Relaxed point defects in Zn2SnGeN4 (Pmn21)

Each is one defect in a periodic cell, named by the atoms that it adds and removes. Nearby atoms may have rearranged, and its site needn't be the most stable one. Unless it was free, the lattice is the bulk crystal's, which may come from another functional.

One interstitial Ge atom (Ge9N32Sn8Zn16, charge +2), loosely relaxed in r2SCAN:
65
Lattice="6.487 5.7021 -5.3347 6.487 -5.7021 -5.3347 -6.487 5.7021 -5.3347" pbc="T T T"
N 6.524 3.804 -14.122
N 4.793 6.676 -13.848
Zn 4.865 4.68 -13.411
Ge 3.248 7.585 -13.312
N 3.247 1.825 -11.46
N 1.476 4.609 -11.392
N 5.016 4.614 -11.389
N 3.247 7.54 -11.357
N 9.734 1.932 -11.19
N 6.513 2.006 -11.239
Zn 1.372 6.544 -11.247
Zn 5.123 6.55 -11.231
Zn 1.627 0.918 -10.678
Zn 4.867 0.918 -10.678
Sn 3.247 3.714 -10.666
Ge 6.523 3.803 -10.677
Zn 8.094 0.918 -10.588
Zn 11.373 0.918 -10.587
Ge 0.011 9.525 -10.645
Ge 3.241 6.167 -9.682
N 6.455 -1.897 -8.788
N 0.017 3.897 -8.806
N 6.476 3.899 -8.806
N 1.732 0.946 -8.65
N 4.759 0.946 -8.65
N 9.735 -2.087 -8.62
N 3.246 3.585 -8.562
N -1.707 6.653 -8.615
N 3.245 -1.977 -8.498
N 8.187 0.974 -8.512
N 1.846 6.73 -8.436
N 4.646 6.731 -8.441
Zn 8.117 -1.025 -8.081
Sn 0.076 1.994 -8.081
Sn 6.415 1.996 -8.083
Zn 1.6 -0.924 -7.959
Zn 4.891 -0.924 -7.958
Ge 3.246 1.81 -7.969
Ge -3.24 7.549 -7.989
Sn -0.002 7.628 -7.981
Zn 1.63 4.704 -7.913
Zn 4.86 4.705 -7.915
Zn -1.605 4.758 -7.945
Ge 3.247 7.778 -7.664
N 3.247 1.81 -6.105
N 0.089 2.082 -5.997
N 6.406 2.08 -5.999
N 6.468 -3.698 -5.904
N 1.536 -0.967 -5.933
N 4.957 -0.968 -5.933
N -4.951 4.696 -5.928
N -1.531 4.696 -5.928
N 1.53 4.725 -5.908
N 4.964 4.725 -5.909
Ge 6.456 -1.901 -5.342
Zn 1.628 0.942 -5.307
Zn 4.866 0.942 -5.308
Sn 3.247 3.712 -5.343
Ge -0.005 3.825 -5.31
Sn 3.247 -1.831 -5.186
Sn -3.241 3.778 -5.239
N 1.714 0.951 -3.28
N 3.247 -2.028 -3.138
Zn 1.61 -0.944 -2.61
Sn 0.008 1.926 -2.646

One interstitial Ge atom (Ge9N32Sn8Zn16, charge +3, atomic moments summing to 0.8 μB), loosely relaxed in r2SCAN:
65
Lattice="6.487 5.7021 -5.3347 6.487 -5.7021 -5.3347 -6.487 5.7021 -5.3347" pbc="T T T"
N 6.521 3.809 -14.111
N 4.798 6.666 -13.836
Zn 4.86 4.678 -13.395
Ge 3.247 7.562 -13.314
N 3.247 1.779 -11.474
N 6.511 2.016 -11.261
N 1.52 4.63 -11.341
N 4.973 4.632 -11.34
N 3.245 7.507 -11.317
N 9.733 1.927 -11.196
Zn 1.322 6.553 -11.247
Zn 5.168 6.556 -11.234
Zn 1.611 0.904 -10.683
Zn 4.882 0.904 -10.682
Sn 3.247 3.639 -10.674
Ge 6.523 3.807 -10.669
Zn 8.088 0.927 -10.581
Zn 11.378 0.927 -10.582
Ge 0.004 9.533 -10.639
Ge 3.24 6.244 -9.728
N 6.459 -1.894 -8.775
N 0.015 3.896 -8.805
N 6.48 3.898 -8.805
N 1.737 0.958 -8.657
N 4.755 0.958 -8.657
N 9.734 -2.091 -8.604
N 3.248 3.626 -8.586
N -1.708 6.641 -8.627
N 3.246 -1.982 -8.491
N 8.181 0.965 -8.499
N 1.863 6.707 -8.474
N 4.629 6.707 -8.48
Zn 8.121 -1.025 -8.063
Sn 0.08 1.998 -8.079
Sn 6.411 2 -8.081
Zn 1.605 -0.914 -7.957
Zn 4.887 -0.915 -7.956
Ge 3.246 1.831 -7.98
Ge -3.24 7.533 -8.003
Sn -0.008 7.62 -8.003
Zn 1.622 4.697 -7.904
Zn 4.873 4.7 -7.906
Zn -1.608 4.751 -7.942
Ge 3.247 7.773 -7.666
N 3.246 1.84 -6.12
N 0.108 2.091 -5.996
N 6.384 2.092 -5.997
N 6.468 -3.686 -5.926
N 1.533 -0.968 -5.933
N 4.96 -0.967 -5.932
N -4.951 4.684 -5.927
N -1.53 4.684 -5.927
N 1.528 4.739 -5.904
N 4.966 4.739 -5.906
Ge 6.457 -1.896 -5.334
Zn 1.645 0.943 -5.319
Zn 4.847 0.944 -5.318
Sn 3.247 3.732 -5.332
Ge 0.002 3.831 -5.304
Sn 3.247 -1.835 -5.179
Sn -3.241 3.788 -5.227
N 1.715 0.938 -3.293
N 3.247 -2.051 -3.122
Sn 0.014 1.918 -2.669
Zn 1.616 -0.952 -2.608

One interstitial Sn atom (Ge8N32Sn9Zn16, charge +4), loosely relaxed in r2SCAN:
65
Lattice="6.487 5.7021 -5.3347 6.487 -5.7021 -5.3347 -6.487 5.7021 -5.3347" pbc="T T T"
N 6.492 3.922 -14.196
N 4.946 6.674 -13.722
Ge 3.275 7.559 -13.306
Zn 4.755 4.69 -13.148
Zn 11.165 0.928 -11.498
N 3.391 1.928 -11.512
N 9.58 1.931 -11.522
Zn 1.812 0.928 -11.395
N 3.253 7.551 -11.434
N 6.488 2.062 -11.236
N 1.518 4.642 -11.246
N 4.957 4.727 -11.185
Zn 4.89 0.944 -10.652
Zn 8.091 0.946 -10.652
Zn 1.634 6.568 -10.692
Sn 3.238 3.745 -10.588
Ge -0.001 3.778 -10.59
Ge 6.492 3.825 -10.611
Zn 4.822 6.621 -10.586
Sn -0.045 0.298 -9.699
N 6.488 -1.738 -8.671
N 6.491 3.792 -8.744
N 0.001 3.874 -8.724
N -1.678 6.714 -8.672
N 1.672 6.715 -8.676
N 3.246 -1.997 -8.624
N 9.729 -2.008 -8.617
N 4.701 0.949 -8.635
N 8.272 0.948 -8.634
N 3.203 3.641 -8.53
N 4.727 6.673 -8.488
N 1.531 0.975 -8.428
Sn 6.487 1.845 -8.077
Zn 4.862 4.671 -8.052
Ge 3.145 7.65 -8.061
Ge 3.207 1.855 -7.978
Zn -1.624 4.82 -7.991
Zn 1.623 4.823 -7.986
Ge -3.157 7.636 -8.05
Sn -0.003 7.663 -7.955
Zn 4.824 -0.925 -7.92
Zn 8.152 -0.926 -7.919
Zn 1.727 -0.995 -7.83
Sn 0.005 2.191 -7.59
N 3.234 1.851 -6.106
N 6.486 1.871 -6.009
N -1.51 4.749 -5.957
N 1.52 4.748 -5.953
N 6.487 -3.767 -5.927
N 4.97 -1.058 -5.912
N 1.534 -0.974 -5.862
N -5.018 4.682 -5.919
N 5.037 4.693 -5.898
N 0.003 2.108 -5.574
Zn 4.85 0.868 -5.354
Ge 6.501 3.564 -5.418
Sn 3.25 -1.959 -5.257
Zn 1.67 0.917 -5.251
Sn -3.206 3.764 -5.341
Sn 3.218 3.763 -5.334
Ge 0.004 3.968 -5.19
N 3.286 -2.064 -3.2
N 1.763 0.963 -3.165
Sn 0.011 2.004 -2.826
Zn 1.631 -1.024 -2.708

One interstitial Sn atom (Ge8N32Sn9Zn16, charge +2), loosely relaxed in r2SCAN:
65
Lattice="6.487 5.7021 -5.3347 6.487 -5.7021 -5.3347 -6.487 5.7021 -5.3347" pbc="T T T"
N 6.531 3.795 -14.142
N 4.801 6.688 -13.837
Zn 4.861 4.654 -13.474
N 3.246 1.773 -11.494
N 5.011 4.567 -11.454
Zn 5.106 6.522 -11.472
N 3.241 7.602 -11.456
N 1.478 4.578 -11.444
Zn 1.384 6.532 -11.418
N 6.501 2.009 -11.217
N 9.731 1.963 -11.125
Zn 1.622 0.901 -10.688
Zn 4.872 0.903 -10.688
Sn 3.243 3.646 -10.713
Ge 6.519 3.813 -10.696
Ge 0.016 9.504 -10.66
Zn 8.085 0.914 -10.599
Zn 11.379 0.916 -10.601
Sn 3.273 6.176 -9.721
N 6.448 -1.904 -8.807
N 0.021 3.931 -8.824
N 6.471 3.922 -8.825
N 1.74 0.938 -8.669
N 4.754 0.94 -8.668
N 9.728 -2.103 -8.642
N 3.245 3.577 -8.58
N -1.7 6.659 -8.64
N 3.246 -1.988 -8.509
N 8.181 0.984 -8.512
N 1.816 6.749 -8.309
N 4.685 6.749 -8.285
Zn 8.113 -1.038 -8.129
Sn 0.104 2.023 -8.133
Sn 6.397 2.014 -8.127
Zn 1.598 -0.929 -7.98
Zn 4.891 -0.929 -7.981
Ge 3.247 1.8 -7.979
Ge 9.731 1.936 -8.043
Zn -1.599 4.774 -7.952
Sn -0.015 7.637 -7.962
Zn 1.617 4.719 -7.895
Zn 4.878 4.704 -7.889
Ge 3.245 7.792 -7.601
N 3.244 1.792 -6.118
N 1.524 -0.956 -5.961
N 4.964 -0.955 -5.961
N 0.076 2.073 -6.044
N 6.41 2.074 -6.04
N 6.481 -3.689 -5.874
N -4.96 4.694 -5.944
N -1.526 4.695 -5.942
N 1.525 4.711 -5.898
N 4.962 4.71 -5.892
Ge 6.457 -1.883 -5.358
Sn 3.242 3.694 -5.36
Zn 1.599 0.951 -5.33
Zn 4.886 0.951 -5.33
Sn -3.243 3.791 -5.257
Ge -0.014 3.8 -5.326
Sn 3.244 -1.778 -5.202
N 1.704 0.956 -3.305
N 3.246 -1.976 -3.169
Ge 3.246 1.828 -2.688
Zn 1.601 -0.93 -2.62
Sn 0.025 1.94 -2.621

One interstitial Sn atom (Ge8N32Sn9Zn16, charge +3, atomic moments summing to 0.8 μB), loosely relaxed in r2SCAN:
65
Lattice="6.487 5.7021 -5.3347 6.487 -5.7021 -5.3347 -6.487 5.7021 -5.3347" pbc="T T T"
N 6.523 3.803 -14.123
N 4.808 6.683 -13.825
Zn 4.858 4.664 -13.446
N 3.245 1.708 -11.518
Zn 5.143 6.562 -11.458
N 1.533 4.619 -11.374
N 4.951 4.616 -11.371
Zn 1.348 6.564 -11.421
N 3.242 7.565 -11.42
N 6.491 2.029 -11.242
N 9.732 1.951 -11.148
Zn 1.604 0.883 -10.691
Zn 4.888 0.885 -10.69
Sn 3.239 3.546 -10.731
Ge 6.514 3.825 -10.683
Zn 8.078 0.93 -10.596
Zn 11.385 0.93 -10.594
Ge 0.009 9.516 -10.648
Sn 3.267 6.14 -9.761
N 6.457 -1.898 -8.79
N 0.014 3.928 -8.823
N 6.476 3.921 -8.821
N 1.748 0.953 -8.674
N 4.747 0.954 -8.673
N -1.698 6.646 -8.656
N 9.732 -2.103 -8.617
N 3.246 3.629 -8.618
N 3.246 -1.998 -8.504
N 8.175 0.979 -8.503
N 1.828 6.718 -8.361
N 4.671 6.719 -8.343
Zn 8.12 -1.032 -8.109
Sn 0.109 2.026 -8.13
Sn 6.392 2.018 -8.125
Zn 1.605 -0.923 -7.978
Zn 4.886 -0.924 -7.98
Ge 3.247 1.828 -7.987
Ge 9.731 1.912 -8.033
Zn -1.608 4.765 -7.952
Sn -0.011 7.625 -7.986
Zn 1.598 4.708 -7.881
Zn 4.898 4.7 -7.873
Ge 3.245 7.773 -7.624
N 3.245 1.834 -6.13
N 1.518 -0.952 -5.96
N 4.968 -0.952 -5.961
N 0.102 2.092 -6.04
N 6.388 2.091 -6.037
N 6.487 -3.672 -5.902
N -4.958 4.68 -5.941
N -1.527 4.682 -5.941
N 1.525 4.73 -5.892
N 4.964 4.729 -5.885
Ge 6.46 -1.875 -5.35
Zn 1.617 0.956 -5.344
Zn 4.87 0.955 -5.344
Sn 3.243 3.721 -5.34
Ge -0.006 3.815 -5.316
Sn 3.243 -1.793 -5.207
Sn -3.242 3.788 -5.246
N 1.703 0.943 -3.321
N 3.246 -2.003 -3.163
Ge 3.247 1.809 -2.712
Zn 1.61 -0.938 -2.618
Sn 0.021 1.928 -2.648

N in place of one Zn atom (Ge8N33Sn8Zn15, charge +1), loosely relaxed in r2SCAN:
64
Lattice="6.487 5.7021 -5.3347 6.487 -5.7021 -5.3347 -6.487 5.7021 -5.3347" pbc="T T T"
N 6.468 3.831 -14.142
N 4.784 6.674 -13.976
Zn 4.856 4.748 -13.359
Ge 3.252 7.565 -13.323
N 9.802 1.828 -11.45
N 3.287 7.521 -11.453
N 6.424 2.022 -11.279
N 4.984 4.733 -11.325
N 1.538 4.818 -11.301
N 2.904 1.898 -11.235
Zn 8.103 0.949 -10.667
Ge 6.486 3.812 -10.689
Zn 1.606 6.723 -10.669
Zn 4.917 6.659 -10.672
Zn 4.826 0.911 -10.646
Zn 11.406 0.873 -10.644
N 1.639 1.376 -10.648
Ge 0.072 3.93 -10.598
Sn 3.244 3.903 -10.63
N 1.718 1.167 -9.102
N 6.496 -1.908 -8.759
N 6.48 3.823 -8.826
N 0.013 3.926 -8.744
N 9.708 -2.093 -8.556
N 3.253 -2.041 -8.605
N 4.763 0.974 -8.64
N 8.21 0.979 -8.632
N 3.261 3.74 -8.579
N -1.795 6.678 -8.562
N 1.722 6.7 -8.618
N 4.801 6.691 -8.6
Zn 1.618 -0.981 -8.115
Ge 3.264 1.94 -8.103
Sn -0.005 1.991 -8.069
Zn 4.864 -0.955 -8.016
Zn 8.109 -0.933 -8.009
Sn 6.489 1.939 -7.984
Zn -1.659 4.754 -7.971
Zn 4.902 4.769 -7.979
Sn -0.029 7.635 -8.014
Ge 3.256 7.584 -7.99
Zn 1.644 4.806 -7.936
N 3.18 1.811 -6.222
N -4.98 4.486 -6.067
N 1.528 -0.997 -6.046
N 4.994 -1.043 -5.972
N 0.027 2.037 -5.988
N 6.393 1.971 -5.909
N -1.528 4.713 -5.94
N 1.528 4.719 -5.91
N 4.95 4.684 -5.95
N 6.859 -3.673 -5.738
Zn 1.592 0.904 -5.354
Sn 3.248 -1.965 -5.346
Zn 4.797 0.899 -5.347
Sn -3.266 3.743 -5.35
Sn 3.232 3.702 -5.327
Ge 0 3.809 -5.314
Ge 6.49 3.78 -5.35
N 3.264 -2.068 -3.288
N 1.696 0.917 -3.306
Zn 1.627 -1.009 -2.667
Ge 3.147 1.833 -2.612
Sn 0.044 1.9 -2.6

N in place of one Zn atom (Ge8N33Sn8Zn15, charge +3), loosely relaxed in r2SCAN:
64
Lattice="6.487 5.7021 -5.3347 6.487 -5.7021 -5.3347 -6.487 5.7021 -5.3347" pbc="T T T"
N 6.46 3.818 -14.132
N 4.759 6.653 -13.977
Zn 4.856 4.732 -13.358
Ge 3.23 7.553 -13.306
N 9.783 1.827 -11.453
N 3.278 7.529 -11.44
N 2.869 1.86 -11.254
N 6.422 2.012 -11.283
N 5.002 4.731 -11.327
N 1.542 4.8 -11.317
Zn 8.091 0.939 -10.668
Ge 6.489 3.787 -10.66
Zn 1.613 6.732 -10.654
Zn 4.915 6.672 -10.672
Ge 0.024 9.506 -10.676
Zn 11.26 0.797 -10.621
Zn 4.901 0.872 -10.629
N 1.663 1.675 -10.573
Ge 0.054 3.996 -10.585
Sn 3.27 3.965 -10.621
N 1.714 1.393 -9.245
N 6.494 -1.908 -8.775
N 6.486 3.806 -8.805
N 0.009 3.937 -8.747
N 3.27 -2.064 -8.604
N 9.708 -2.09 -8.572
N 4.787 0.953 -8.644
N 8.21 0.963 -8.635
N 3.265 3.747 -8.586
N -1.802 6.662 -8.575
N 1.723 6.686 -8.621
N 4.806 6.671 -8.602
Sn -0.083 2.012 -8.069
Ge 3.351 1.961 -8.102
Zn 1.61 -1.255 -7.96
Zn 4.866 -0.974 -8.017
Zn 8.106 -0.943 -8.035
Sn 6.512 1.926 -7.97
Zn -1.686 4.753 -7.958
Zn 4.935 4.764 -7.968
Sn -0.042 7.603 -8.017
Ge 3.265 7.558 -7.99
Zn 1.645 4.804 -7.929
N 3.186 1.803 -6.253
N 1.535 -1.029 -5.997
N 4.986 -1.041 -5.976
N 0.028 2.029 -6.009
N -4.981 4.64 -6.002
N 4.95 4.66 -5.953
N 6.416 1.989 -5.899
N -1.535 4.702 -5.943
N 1.527 4.712 -5.921
N 6.915 -3.69 -5.778
Zn 1.593 0.887 -5.404
Zn 4.808 0.912 -5.357
Sn 3.258 -1.985 -5.306
Sn 3.223 3.694 -5.344
Sn -3.287 3.762 -5.348
Ge 0 3.808 -5.328
N 3.256 -2.079 -3.256
N 1.697 0.898 -3.348
Ge 3.139 1.835 -2.696
Sn 0.052 1.895 -2.67
Zn 1.621 -1.01 -2.636

N in place of one Zn atom (Ge8N33Sn8Zn15, charge -1), loosely relaxed in r2SCAN:
64
Lattice="6.487 5.7021 -5.3347 6.487 -5.7021 -5.3347 -6.487 5.7021 -5.3347" pbc="T T T"
N 6.48 3.808 -14.14
N 4.796 6.683 -13.998
Zn 4.884 4.76 -13.353
Ge 3.264 7.567 -13.333
N 9.813 1.816 -11.451
N 2.842 1.923 -11.464
N 3.285 7.527 -11.468
N 6.392 2.007 -11.255
N 5.002 4.73 -11.318
N 1.555 4.814 -11.281
N 1.587 1.463 -10.921
Zn 11.503 0.931 -10.687
Zn 4.706 0.956 -10.654
Zn 8.096 0.962 -10.672
Ge 6.485 3.799 -10.656
Ge 0.061 3.895 -10.656
Zn 4.894 6.645 -10.688
Zn 1.63 6.707 -10.66
Ge 0.026 9.49 -10.683
Sn 3.249 3.82 -10.637
N 6.495 -1.823 -8.797
N 6.465 3.813 -8.795
N 0.009 3.857 -8.79
N 4.751 6.642 -8.651
N 3.264 -2.08 -8.608
N 9.725 -2.03 -8.593
N 4.738 0.979 -8.629
N 8.212 0.988 -8.639
N 3.231 3.651 -8.569
N -1.766 6.668 -8.575
N 1.71 6.683 -8.608
N 1.719 0.9 -8.224
Zn 1.633 -1.01 -8.026
Zn 4.847 -0.945 -8.013
Zn 8.121 -0.926 -7.987
Sn 0.035 1.938 -8.013
Sn 6.476 1.925 -7.981
Zn -1.64 4.74 -7.992
Zn 4.866 4.738 -7.99
Zn 1.633 4.762 -7.984
Sn -0.031 7.628 -7.994
Ge 3.256 7.555 -7.995
Ge 3.223 1.862 -7.938
N 3.296 1.903 -6.057
N -4.966 4.483 -6.082
N 6.843 -3.615 -5.993
N 1.536 -1.063 -5.952
N 4.974 -1.011 -5.971
N 4.997 4.73 -5.961
N -1.556 4.76 -5.957
N 1.522 4.751 -5.955
N 6.437 1.974 -5.912
N -0.026 2.097 -5.924
Zn 1.616 0.925 -5.466
Sn 3.263 -1.978 -5.328
Zn 4.853 0.915 -5.296
Sn -3.267 3.75 -5.349
Sn 3.259 3.802 -5.324
Ge -0.018 3.87 -5.33
N 1.694 0.933 -3.399
N 3.263 -2.064 -3.274
Sn 0.008 1.93 -2.755
Zn 1.619 -0.958 -2.682
Ge 3.151 1.867 -2.715

N in place of one Zn atom (Ge8N33Sn8Zn15, charge -3), loosely relaxed in r2SCAN:
64
Lattice="6.487 5.7021 -5.3347 6.487 -5.7021 -5.3347 -6.487 5.7021 -5.3347" pbc="T T T"
N 6.482 3.842 -14.109
N 4.63 6.547 -13.833
Zn 4.833 4.684 -13.254
Ge 3.239 7.566 -13.253
N 3.425 1.878 -11.509
N 9.71 1.87 -11.475
N 3.285 7.618 -11.392
N 6.529 2.028 -11.259
N 1.61 4.89 -11.326
N 4.958 4.701 -11.232
Sn 3.192 3.684 -10.686
Ge 0.066 4.03 -10.701
Zn 4.938 6.663 -10.732
Ge 0.011 9.607 -10.66
Zn 4.892 0.936 -10.646
Zn 8.1 0.935 -10.643
Ge 6.485 3.804 -10.641
Zn 1.663 6.751 -10.635
Zn 11.063 0.755 -10.548
N -0.155 1.405 -10.476
N 6.517 -1.87 -8.869
N 6.496 3.839 -8.775
N 0.04 3.916 -8.839
N 3.281 -2.054 -8.595
N 9.712 -2.081 -8.595
N 4.832 0.98 -8.609
N 8.192 1.007 -8.607
N 3.252 3.626 -8.61
N -1.694 6.65 -8.633
N 1.751 6.685 -8.608
N 4.819 6.674 -8.626
N 1.849 0.877 -8.47
Sn 0.044 1.822 -8.428
Zn 1.649 -0.973 -7.995
Zn 4.899 -0.955 -8.035
Zn 8.125 -0.931 -8.033
Ge 3.271 1.833 -7.975
Zn -1.59 4.726 -8.002
Zn 1.657 4.741 -8.002
Zn 4.852 4.745 -8.018
Ge -3.23 7.536 -7.975
Sn 0.008 7.638 -7.991
Ge 3.29 7.575 -8.005
Sn 6.501 1.967 -7.934
N 3.273 1.836 -6.092
N 0.006 2.043 -6.133
N 6.909 -3.369 -6.023
N 4.945 -0.925 -5.993
N -4.969 4.63 -6.047
N 4.897 4.628 -5.993
N -1.508 4.736 -5.972
N 1.531 4.73 -5.974
N 1.53 -1.03 -5.937
N 6.478 2.058 -5.873
Zn 1.575 0.938 -5.465
Ge 0 3.769 -5.42
Sn 3.278 -1.948 -5.32
Zn 4.873 0.97 -5.309
Sn 3.211 3.705 -5.317
Sn -3.271 3.851 -5.331
N 1.754 0.955 -3.382
N 3.278 -2.071 -3.262
Zn 1.647 -0.93 -2.668
Sn 0.079 1.946 -2.667

N in place of one Zn atom (Ge8N33Sn8Zn15, charge +2, atomic moments summing to 0.8 μB), loosely relaxed in r2SCAN:
64
Lattice="6.487 5.7021 -5.3347 6.487 -5.7021 -5.3347 -6.487 5.7021 -5.3347" pbc="T T T"
N 6.463 3.827 -14.136
N 4.767 6.662 -13.975
Zn 4.854 4.739 -13.356
Ge 3.24 7.561 -13.314
N 9.788 1.832 -11.453
N 3.276 7.539 -11.447
N 6.419 2.018 -11.281
N 4.992 4.735 -11.324
N 1.543 4.81 -11.313
N 2.902 1.878 -11.246
Zn 8.093 0.941 -10.67
Ge 6.486 3.8 -10.673
Zn 1.611 6.725 -10.66
Zn 4.912 6.671 -10.675
Zn 11.306 0.826 -10.627
Zn 4.867 0.885 -10.635
N 1.659 1.575 -10.575
Sn 3.257 3.929 -10.632
Ge 0.07 3.954 -10.595
N 1.72 1.258 -9.188
N 6.495 -1.915 -8.77
N 6.483 3.816 -8.813
N 0.013 3.925 -8.749
N 3.261 -2.051 -8.605
N 9.71 -2.096 -8.564
N 4.778 0.959 -8.64
N 8.21 0.97 -8.636
N 3.264 3.739 -8.589
N -1.798 6.667 -8.57
N 1.721 6.692 -8.618
N 4.801 6.681 -8.601
Ge 3.305 1.946 -8.111
Sn -0.039 1.992 -8.081
Zn 1.613 -1.134 -8.019
Zn 4.869 -0.968 -8.017
Zn 8.106 -0.941 -8.029
Sn 6.501 1.93 -7.98
Zn -1.665 4.75 -7.966
Zn 4.91 4.765 -7.977
Sn -0.037 7.619 -8.016
Ge 3.259 7.571 -7.992
Zn 1.646 4.801 -7.935
N 3.184 1.801 -6.245
N 1.533 -1.014 -6.015
N 4.996 -1.045 -5.974
N 0.03 2.027 -6.008
N -4.984 4.62 -6.017
N 4.945 4.672 -5.953
N 6.413 1.994 -5.906
N -1.529 4.704 -5.943
N 1.528 4.712 -5.918
N 6.887 -3.679 -5.757
Zn 1.594 0.896 -5.376
Zn 4.81 0.907 -5.355
Sn 3.256 -1.973 -5.322
Sn 3.227 3.69 -5.337
Sn -3.281 3.766 -5.349
Ge 0 3.801 -5.325
Ge 6.501 3.805 -5.345
N 3.257 -2.07 -3.268
N 1.696 0.906 -3.327
Ge 3.143 1.829 -2.651
Zn 1.621 -1.009 -2.645
Sn 0.047 1.893 -2.63

N in place of one Zn atom (Ge8N33Sn8Zn15, charge -2, atomic moments summing to 0.7 μB), loosely relaxed in r2SCAN:
64
Lattice="6.487 5.7021 -5.3347 6.487 -5.7021 -5.3347 -6.487 5.7021 -5.3347" pbc="T T T"
N 6.484 3.831 -14.12
N 4.662 6.585 -13.863
Zn 4.845 4.698 -13.281
Ge 3.24 7.576 -13.263
N 9.773 1.843 -11.457
N 3.349 1.88 -11.494
N 3.29 7.624 -11.404
N 6.526 2.025 -11.258
N 4.979 4.709 -11.255
N 1.618 4.877 -11.324
Zn 4.862 0.955 -10.653
Sn 3.227 3.706 -10.683
Ge 0.076 4.086 -10.657
Zn 4.931 6.664 -10.739
Ge 0.015 9.54 -10.67
Zn 11.113 0.676 -10.551
Zn 8.116 0.94 -10.647
Ge 6.501 3.804 -10.648
Zn 1.684 6.746 -10.637
N -0.095 1.433 -10.48
N 6.511 -1.867 -8.85
N 6.5 3.833 -8.783
N 0.034 3.929 -8.812
N 3.281 -2.057 -8.587
N 9.716 -2.071 -8.601
N 4.814 0.978 -8.619
N 8.203 1.002 -8.611
N 3.246 3.625 -8.61
N -1.698 6.659 -8.629
N 1.757 6.688 -8.603
N 4.81 6.66 -8.639
N 1.811 0.884 -8.481
Sn 0.045 1.869 -8.329
Zn 1.644 -0.974 -8.001
Zn 4.889 -0.947 -8.035
Zn 8.13 -0.93 -8.034
Ge 3.254 1.828 -7.989
Sn 6.497 1.953 -7.954
Zn -1.61 4.746 -7.982
Zn 4.857 4.732 -8.025
Zn 1.67 4.755 -7.989
Ge -3.229 7.55 -7.972
Sn 0.011 7.635 -7.989
Ge 3.296 7.573 -7.997
N 3.269 1.82 -6.107
N 0.009 2.059 -6.097
N 6.734 -3.334 -6.047
N 4.965 -0.928 -5.991
N -4.987 4.625 -6.04
N 4.908 4.589 -6
N -1.519 4.748 -5.959
N 1.535 4.731 -5.964
N 1.55 -1.037 -5.944
N 6.487 2.016 -5.89
Zn 1.584 0.928 -5.459
Ge -0.005 3.795 -5.403
Sn 3.29 -1.958 -5.324
Zn 4.868 0.967 -5.309
Sn 3.204 3.683 -5.324
Sn -3.277 3.852 -5.325
N 1.758 0.954 -3.375
N 3.281 -2.062 -3.265
Zn 1.644 -0.937 -2.664
Sn 0.064 1.928 -2.729

N in place of one Ge atom (Ge7N33Sn8Zn16, charge -1), loosely relaxed in r2SCAN:
64
Lattice="6.487 5.7021 -5.3347 6.487 -5.7021 -5.3347 -6.487 5.7021 -5.3347" pbc="T T T"
N 6.488 3.857 -14.127
N 4.726 6.622 -13.929
Zn 4.831 4.713 -13.296
Ge 3.228 7.572 -13.315
N 3.236 1.866 -11.463
N 9.74 1.865 -11.463
N 3.257 7.59 -11.451
N 1.739 4.855 -11.408
N 6.488 2.05 -11.284
N 4.999 4.736 -11.271
Zn 8.099 0.949 -10.706
Zn 4.878 0.951 -10.704
Sn 3.231 3.799 -10.692
Ge 6.488 3.828 -10.651
Zn 1.604 6.62 -10.683
Ge 0.001 9.549 -10.665
Zn 1.691 0.932 -10.601
Zn 11.287 0.929 -10.601
Zn 4.871 6.65 -10.635
N 0.003 3.459 -10.45
N 0.003 3.593 -9.082
N 6.488 -1.793 -8.812
N 6.489 3.837 -8.775
N 3.233 -2.067 -8.652
N 9.744 -2.068 -8.654
N 4.771 1.004 -8.678
N 8.205 1.006 -8.68
N 1.762 0.92 -8.595
N 3.236 3.652 -8.602
N -1.713 6.669 -8.631
N 1.716 6.668 -8.632
N 4.824 6.726 -8.569
Zn -1.604 4.729 -8.111
Zn 1.599 4.726 -8.117
Zn 1.656 -0.989 -7.961
Zn 4.831 -0.918 -7.99
Zn 8.145 -0.917 -7.991
Sn 0 1.811 -7.984
Ge 3.26 1.869 -7.981
Sn 6.489 1.931 -7.997
Zn 4.868 4.775 -8.021
Ge 3.248 7.577 -8.001
Sn 0.002 7.655 -8.016
N 4.761 -0.855 -6.069
N 3.234 1.885 -6.116
N -1.498 4.729 -6.041
N 1.499 4.727 -6.043
N -4.972 4.764 -5.972
N 4.974 4.763 -5.973
N 1.492 -0.968 -5.936
N 0.001 2.041 -5.929
N 6.488 2.073 -5.931
N 6.485 -3.52 -5.62
Sn 3.261 -1.904 -5.359
Sn -3.236 3.783 -5.373
Sn 3.238 3.782 -5.375
Zn 1.617 0.947 -5.3
Zn 4.885 0.915 -5.348
Ge 0.001 3.831 -5.348
N 3.254 -2.05 -3.27
N 1.664 1.024 -3.235
Zn 1.622 -0.927 -2.684
Ge 3.241 1.875 -2.667
Sn 0 2.093 -2.521
